Relaxed point defects in CaAu3Al7 (R-3c)

Each is one defect in a periodic cell, named by the atoms that it adds and removes. Nearby atoms may have rearranged, and its site needn't be the most stable one. Unless it was free, the lattice is the bulk crystal's, which may come from another functional.

One interstitial H atom (Al28Au12Ca4H), relaxed in r2SCAN with the lattice free:
45
Lattice="4.0196 6.9621 0 4.0196 -6.9621 0 0 23.2072 -14.1955" pbc="T T T"
H 4.021 20.88 -14.146
Al 3.171 19.32 -13.524
Al 5.797 20.924 -13.524
Al 3.094 22.396 -13.524
Au 5.422 18.559 -12.44
Au 1.31 20.827 -12.44
Au 5.33 23.254 -12.44
Al 4.021 25.521 -12.426
Al 3.162 14.895 -11.241
Al 5.613 16.167 -11.241
Al 3.286 17.653 -11.241
Ca 4.021 20.88 -10.645
Al 4.894 12.954 -10.039
Al 0.74 17.124 -10.039
Al 6.428 18.637 -10.039
Au 2.72 13.975 -8.873
Al 4.021 16.238 -8.855
Au 6.631 16.244 -8.873
Au 2.71 18.496 -8.873
Al 4.767 8.389 -7.728
Al 0.869 12.554 -7.728
Al 6.425 13.847 -7.728
Ca 4.021 11.597 -7.104
Al 1.615 9.354 -6.482
Al 7.166 10.635 -6.482
Al 3.281 14.802 -6.482
Au 5.319 4.7 -5.331
Au 1.418 6.959 -5.331
Al 4.021 6.956 -5.329
Au 5.325 9.207 -5.331
Al 1.629 4.565 -4.195
Al 7.287 6.08 -4.195
Al 3.146 10.222 -4.195
Ca 4.021 2.314 -3.559
Al 4.758 5.52 -2.936
Al 2.409 7.035 -2.936
Al 4.895 8.311 -2.936
Al 4.021 -2.327 -1.872
Au 2.722 -0.086 -1.776
Au 6.748 2.39 -1.776
Au 2.591 4.639 -1.776
Al 4.9 0.952 -0.641
Al 2.402 2.234 -0.641
Al 4.76 3.756 -0.641
Ca 4.021 6.956 -0.018
